Relaxed surfaces of Ba2PbWO6 (Fm-3m)

Miller indices refer to the conventional cell with roughly a = 8.7 Å. A slab's termination, or an adsorbate's site, needn't be the most stable one. Unless it was free, the lattice is the bulk crystal's, which may come from another functional.

A (111) slab (12 Ba, 36 O, 6 Pb and 6 W atoms), relaxed in r2SCAN with the first 22 atoms held:
60
Lattice="6.1415 0 0 0 10.6374 0 0 0 30.8436" pbc="T T F"
Pb 0 3.546 12.915
Pb 3.071 8.865 12.915
Ba 3.071 1.773 14.168
Ba 0 7.092 14.168
O 0 1.566 14.314
O 1.714 4.536 14.314
O 4.427 4.536 14.314
O 3.071 6.885 14.314
O 1.357 9.854 14.314
O 4.785 9.854 14.314
W 0 0 15.422
W 3.071 5.319 15.422
O 1.357 0.783 16.529
O 4.785 0.783 16.529
O 3.071 3.752 16.529
O 1.714 6.102 16.529
O 4.427 6.102 16.529
O 0 9.071 16.529
Ba 0 3.546 16.675
Ba 3.071 8.865 16.675
Pb 3.071 1.773 17.929
Pb 0 7.092 17.929
Pb 0 0.07 8.173
O 1.51 1.26 9.202
O 4.632 1.26 9.202
Ba 0 3.61 9.339
O 1.401 6.473 9.329
O 4.741 6.473 9.329
Ba 3.071 8.482 9.302
O 0 8.907 9.6
O 3.071 3.412 9.778
W 0 7.069 10.37
W 3.071 1.686 10.454
O 3.071 10.443 10.855
O 0 5.328 11.275
Ba 3.071 5.439 11.565
O 1.34 7.658 11.719
O 4.802 7.658 11.719
O 1.762 2.033 11.783
O 4.38 2.033 11.783
Ba 0 10.552 11.805
Ba 0 0.086 19.039
O 1.34 2.979 19.124
O 4.802 2.979 19.124
O 1.762 8.604 19.061
O 4.38 8.604 19.061
Ba 3.071 5.198 19.278
O 0 5.309 19.569
O 3.071 0.194 19.989
W 3.071 8.952 20.389
W 0 3.568 20.474
O 3.071 7.225 21.065
O 0 1.731 21.243
Ba 3.071 2.156 21.542
O 1.401 4.164 21.515
O 4.741 4.164 21.515
Ba 0 7.028 21.505
O 1.51 9.377 21.641
O 4.632 9.377 21.641
Pb 0 10.568 22.671

A (111) slab (6 Ba, 18 O, 3 Pb and 3 W atoms), relaxed in r2SCAN with the first 10 atoms held:
30
Lattice="6.1415 0 0 -3.0708 5.3187 0 0 0 29.59" pbc="T T F"
Pb 0 3.546 12.915
Ba 3.071 1.773 14.168
O 0 1.566 14.314
O -1.714 4.536 14.314
O 1.714 4.536 14.314
W 0 0 15.422
O 1.357 0.783 16.529
O 4.785 0.783 16.529
O 3.071 3.752 16.529
Ba 0 3.546 16.675
Pb 0 0 7.922
O 1.615 0.932 9.206
O 4.526 0.932 9.206
O 3.071 3.454 9.206
Ba 0 3.546 9.493
W 3.071 1.773 10.251
O 3.071 0.219 11.369
O 1.725 2.55 11.369
O 4.416 2.55 11.369
Ba 0 0 11.811
Pb 3.071 1.773 17.98
O -1.374 2.752 19.142
O 1.374 2.752 19.142
O 0 5.133 19.142
Ba 0 0 19.356
W 0 3.546 20.48
O 0 1.931 21.328
O -1.398 4.353 21.328
O 1.398 4.353 21.328
Ba 3.071 1.773 21.38

A (210) slab (24 Ba, 72 O, 12 Pb and 12 W atoms), relaxed in r2SCAN with the first 48 atoms held:
120
Lattice="10.6374 0 0 -3.5458 15.8573 0 0 0 27.4527" pbc="T T F"
O 8.658 5.642 11.671
O 1.566 13.571 11.671
Ba 1.773 1.586 11.784
Ba 3.546 5.55 11.784
Ba 5.319 9.514 11.784
Ba 7.092 13.479 11.784
O 7.298 1.493 11.897
O 0.207 9.422 11.897
O 6.308 6.693 12.529
O -0.783 14.622 12.529
W 8.865 0.793 12.755
O 9.648 2.544 12.755
Pb 0 4.757 12.755
O 0.99 6.97 12.755
W 1.773 8.722 12.755
O 2.556 10.473 12.755
Pb 3.546 12.686 12.755
O 4.536 14.899 12.755
O 4.329 2.821 12.982
O 7.875 10.75 12.982
O 10.431 0.092 13.613
O 3.339 8.021 13.613
Ba 5.319 0 13.726
Ba 7.092 3.964 13.726
Ba -1.773 7.929 13.726
Ba 0 11.893 13.726
O 1.979 3.872 13.839
O 5.525 11.801 13.839
O 8.081 1.143 14.471
O 0.99 9.072 14.471
O 2.763 1.42 14.697
W 3.546 3.171 14.697
O 4.329 4.923 14.697
Pb 5.319 7.136 14.697
O 6.308 9.349 14.697
W 7.092 11.1 14.697
O -2.763 12.851 14.697
Pb -1.773 15.064 14.697
O -0.99 5.2 14.924
O 2.556 13.128 14.924
O 5.112 2.471 15.555
O -1.979 10.4 15.555
Ba 0 2.379 15.668
Ba 1.773 6.343 15.668
Ba 3.546 10.307 15.668
Ba 5.319 14.272 15.668
O 7.298 6.251 15.782
O 0.207 14.179 15.782
O 5.829 11.721 7.572
O 3.343 3.207 7.837
Ba 5.486 4.708 8.24
Ba 3.41 0.631 8.26
O 0.518 4.581 8.274
O 6.665 2.097 8.969
W 1.987 3.877 8.958
Pb 3.69 8.074 8.97
O -0.181 9.449 9.047
O 3.403 12.753 9.026
Pb 7.005 15.618 8.99
W 5.066 11.996 9.098
O 0.69 14.12 9.11
O 1.483 2.036 9.186
O 3.12 5.406 9.171
O 7.749 5.79 9.154
O 4.196 10.276 9.433
O 5.718 13.836 9.503
Ba -0.047 7.2 9.947
Ba 1.595 11.055 9.941
Ba 8.711 3.226 10
O 5.47 7.148 10.006
Ba 3.362 15.166 9.977
Pb -1.843 10.259 10.138
O -1.742 14.985 10.053
O 6.107 11.544 10.573
Pb 5.299 2.403 10.71
O 1.743 3.991 10.809
W 7.127 6.405 10.787
W -0.035 14.173 10.784
O 4.283 0.199 10.859
O 9.686 0.518 10.919
O 6.245 4.591 10.933
O 8.016 8.057 10.864
O 2.588 8.265 10.933
O -0.717 12.448 10.896
O 2.731 3.628 16.52
O -0.927 7.302 16.52
O 6.27 11.375 16.533
O 7.94 3.836 16.589
O 3.576 7.902 16.644
O 1.036 11.694 16.594
O 2.49 15.302 16.556
W 8.829 5.488 16.666
Pb 0.02 9.49 16.743
W 1.808 13.577 16.669
O 9.849 0.349 16.879
Pb 7.162 1.634 17.314
O -0.151 4.745 17.447
O 3.515 12.765 17.4
Ba 3.724 0.838 17.512
Ba 5.366 4.693 17.506
Ba 7.245 8.667 17.453
Ba -1.589 12.585 17.476
O 6.692 13.915 17.95
O 1.122 1.617 18.02
O 8.207 6.103 18.299
O 2.199 6.487 18.282
O 3.836 9.857 18.266
O 1.083 13.63 18.342
O 5.5 2.444 18.406
O -1.63 14.997 18.427
W -3.293 15.754 18.355
Pb 1.628 3.819 18.483
W 3.331 8.016 18.495
O -1.346 9.796 18.484
Pb 5.405 12.133 18.463
Ba -0.167 7.185 19.213
O 4.801 7.312 19.178
Ba 1.909 11.262 19.192
O 1.975 8.686 19.616
O 10.127 0.172 19.881

A (110) slab (8 Ba, 24 O, 4 Pb and 4 W atoms), relaxed in r2SCAN with the first 16 atoms held:
40
Lattice="6.1415 0 0 0 8.6854 0 0 0 27.7253" pbc="T T F"
Pb 0 0 12.327
Ba 3.071 2.171 12.327
O 0 2.424 12.327
W 0 4.343 12.327
O 0 6.261 12.327
Ba 3.071 6.514 12.327
O 1.357 4.343 13.684
O 4.785 4.343 13.684
O 1.714 0 14.042
O 4.427 0 14.042
W 3.071 0 15.398
O 3.071 1.918 15.398
Ba 0 2.171 15.398
Pb 3.071 4.343 15.398
Ba 0 6.514 15.398
O 3.071 6.767 15.398
O 1.596 0 8.206
O 4.545 0 8.206
W 3.071 0 9.269
Pb 3.071 4.343 9.327
Ba 0 1.831 9.454
Ba 0 6.854 9.454
O 3.071 1.93 9.574
O 3.071 6.756 9.574
O 1.715 0 10.816
O 4.426 0 10.816
O 1.41 4.343 10.876
O 4.732 4.343 10.876
O 1.661 0 16.849
O 4.48 0 16.849
O 1.355 4.343 16.909
O 4.786 4.343 16.909
O 0 2.413 18.151
O 0 6.273 18.151
Ba 3.071 2.512 18.271
Ba 3.071 6.174 18.271
Pb 0 0 18.399
W 0 4.343 18.456
O 1.474 4.343 19.52
O 4.667 4.343 19.52

A (100) slab (12 Ba, 36 O, 6 Pb and 6 W atoms), relaxed in r2SCAN with the first 24 atoms held:
60
Lattice="8.6854 0 0 0 8.6854 0 0 0 28.8281" pbc="T T F"
Ba 2.171 2.171 12.243
Ba 6.514 2.171 12.243
Ba 2.171 6.514 12.243
Ba 6.514 6.514 12.243
O 0 0 12.496
O 4.343 4.343 12.496
W 0 0 14.414
O 1.918 0 14.414
Pb 4.343 0 14.414
O 6.767 0 14.414
O 0 1.918 14.414
O 4.343 2.424 14.414
Pb 0 4.343 14.414
O 2.424 4.343 14.414
W 4.343 4.343 14.414
O 6.261 4.343 14.414
O 4.343 6.261 14.414
O 0 6.767 14.414
O 0 0 16.332
O 4.343 4.343 16.332
Ba 2.171 2.171 16.585
Ba 6.514 2.171 16.585
Ba 2.171 6.514 16.585
Ba 6.514 6.514 16.585
O 4.665 0 8.396
O 8.363 4.343 8.396
Ba 6.514 2.171 8.521
Ba 6.514 6.514 8.521
O 6.607 0 10.019
O 6.421 4.343 10.019
Pb 0.16 0 10.145
Pb 4.183 4.343 10.145
W 4.43 0 10.221
W 8.598 4.343 10.221
O 4.579 1.934 10.306
O 8.449 2.409 10.306
O 8.449 6.277 10.306
O 4.579 6.751 10.306
O 2.643 0 10.666
O 1.699 4.343 10.666
O 4.945 0 12.063
O 8.083 4.343 12.063
O 4.945 0 16.765
O 8.083 4.343 16.765
O 2.643 0 18.162
O 1.699 4.343 18.162
O 4.579 1.934 18.522
O 8.449 2.409 18.522
O 8.449 6.277 18.522
O 4.579 6.751 18.522
W 4.43 0 18.607
W 8.598 4.343 18.607
Pb 0.16 0 18.683
Pb 4.183 4.343 18.683
O 6.607 0 18.809
O 6.421 4.343 18.809
Ba 6.514 2.171 20.307
Ba 6.514 6.514 20.307
O 4.665 0 20.432
O 8.363 4.343 20.432
